Relaxed structures: R-3 Mo3Te4(01-12) on Pnma NiGe(001)

1 cell of Mo3Te4(01-12) on 4 of NiGe(001), with [01-1-1] along [010]; the film is strained by +3.4% and −3.7% in the plane and −0.5% along its normal. The learned potential PET-MAD placed the film on the substrate, for up to three pairs of terminations. DFT then relaxed up to 6 Å on each side of the interface, with the rest of the substrate held and the rest of the film rigid, and the same atoms of each slab alone.

The interface (32 Ge, 18 Mo, 32 Ni and 24 Te atoms), relaxed in r2SCAN+rVV10:
106
Lattice="6.8514 0 0 0 10.6304 0 0 0 40.32" pbc="T T F"
Ge 0.861 1.619 6.837
Ge 4.287 1.619 6.837
Ge 0.861 6.934 6.837
Ge 4.287 6.934 6.837
Ni 2.572 0.124 7.387
Ni 5.998 0.124 7.387
Ni 2.572 5.44 7.387
Ni 5.998 5.44 7.387
Ni 2.572 2.711 7.966
Ni 5.998 2.711 7.966
Ni 2.572 8.026 7.966
Ni 5.998 8.026 7.966
Ge 0.859 4.287 8.489
Ge 4.285 4.287 8.489
Ge 0.859 9.603 8.489
Ge 4.285 9.603 8.489
Ge 2.572 1.052 9.595
Ge 5.998 1.052 9.595
Ge 2.572 6.367 9.595
Ge 5.998 6.367 9.595
Ni 0.858 2.647 10.165
Ni 4.283 2.647 10.165
Ni 0.858 7.962 10.165
Ni 4.283 7.962 10.165
Ni 0.859 5.281 10.814
Ni 4.285 5.281 10.814
Ni 0.859 10.596 10.814
Ni 4.285 10.596 10.814
Ge 2.57 3.677 11.447
Ge 5.996 3.677 11.447
Ge 2.57 8.993 11.447
Ge 5.996 8.993 11.447
Ge 0.863 1.609 12.443
Ge 4.276 1.63 12.457
Ge 0.859 6.933 12.451
Ge 4.269 6.951 12.461
Ni 2.579 0.012 13.111
Ni 5.976 0.006 13.106
Ni 2.576 5.325 13.067
Ni 5.975 5.347 13.066
Ni 6.027 2.71 13.64
Ni 2.546 2.67 13.726
Ni 2.548 7.993 13.746
Ni 6.007 8.01 13.703
Ge 4.285 4.212 14.343
Ge 0.838 4.319 14.375
Ge 4.283 9.549 14.385
Ge 0.843 9.609 14.384
Ge 2.535 0.954 15.442
Ge 2.583 6.233 15.354
Ge 5.993 6.486 15.395
Ge 5.962 1.349 15.478
Ni 1.026 2.661 15.988
Ni 1.062 7.965 15.995
Ni 4.045 2.631 16.108
Ni 4.079 7.984 16.094
Ni 4.469 5.106 16.5
Ni 0.546 10.559 16.547
Ni 4.493 10.573 16.514
Ni 0.704 5.238 16.638
Ge 2.522 9.518 17.218
Ge 6.01 3.428 17.317
Ge 2.496 3.869 17.361
Ge 5.865 9.238 17.837
Te 4.115 6.466 18.446
Te 1.057 7.115 18.43
Mo 6.468 5.08 19.381
Mo 5.789 7.655 20.038
Te 5.257 2.803 20.322
Te 2.005 3.948 20.33
Mo 4.383 5.395 20.949
Mo 1.113 6.518 21.185
Te 3.544 8.025 21.598
Te 0.235 9.232 21.752
Mo 6.635 4.425 22.04
Mo 5.793 6.91 22.704
Te 4.111 0.76 23.056
Te 0.915 2.095 23.389
Te 4.373 4.704 23.611
Te 1.174 5.926 23.866
Mo 6.379 10.495 24.231
Mo 5.449 2.296 24.87
Te 5.191 8.11 25.203
Te 1.787 9.45 25.283
Mo 4.222 0.084 25.724
Mo 0.848 1.38 26.072
Te 3.283 2.643 26.52
Te 6.733 3.979 26.601
Mo 6.477 9.797 26.933
Mo 5.543 1.591 27.567
Te 3.758 6.064 27.802
Te 0.602 7.387 28.195
Te 4.115 9.992 28.376
Te 0.953 0.69 28.762
Mo 5.989 5.152 29.04
Mo 5.102 7.614 29.632
Te 4.816 2.781 30.083
Te 1.426 4.102 30.151
Mo 3.835 5.468 30.516
Mo 0.456 6.712 30.86
Te 2.886 8.034 31.316
Te 6.281 9.225 31.509
Mo 6.108 4.566 31.729
Mo 5.141 6.878 32.333
Te 3.806 4.653 33.182
Te 0.567 6.075 33.584

The strained slab of R-3 Mo3Te4(01-12) alone (18 Mo and 24 Te atoms), relaxed in r2SCAN+rVV10:
42
Lattice="6.8514 0 0 0 10.6304 0 0 0 28.8" pbc="T T F"
Te 4.227 6.092 6.765
Te 1.025 7.176 7.024
Mo 6.465 5.061 7.979
Mo 5.63 7.474 8.578
Te 5.244 2.793 8.787
Te 1.901 4.005 8.949
Mo 4.299 5.322 9.454
Mo 1.025 6.521 9.753
Te 3.424 7.958 10.059
Te 0.074 9.185 10.184
Mo 6.531 4.382 10.622
Mo 5.665 6.859 11.227
Te 4.031 0.719 11.544
Te 0.827 2.064 11.889
Te 4.24 4.661 12.117
Te 1.078 5.968 12.425
Mo 6.289 10.454 12.726
Mo 5.359 2.256 13.365
Te 5.101 8.069 13.698
Te 1.697 9.409 13.778
Mo 4.132 0.043 14.219
Mo 0.758 1.339 14.567
Te 3.193 2.602 15.015
Te 6.643 3.938 15.096
Mo 6.387 9.756 15.428
Mo 5.453 1.551 16.062
Te 3.668 6.023 16.297
Te 0.512 7.346 16.69
Te 4.025 9.951 16.871
Te 0.863 0.649 17.257
Mo 5.899 5.111 17.535
Mo 5.012 7.573 18.127
Te 4.726 2.741 18.578
Te 1.336 4.061 18.646
Mo 3.745 5.427 19.011
Mo 0.366 6.671 19.355
Te 2.796 7.993 19.811
Te 6.191 9.184 20.003
Mo 6.018 4.525 20.224
Mo 5.051 6.837 20.828
Te 3.716 4.612 21.677
Te 0.476 6.035 22.079
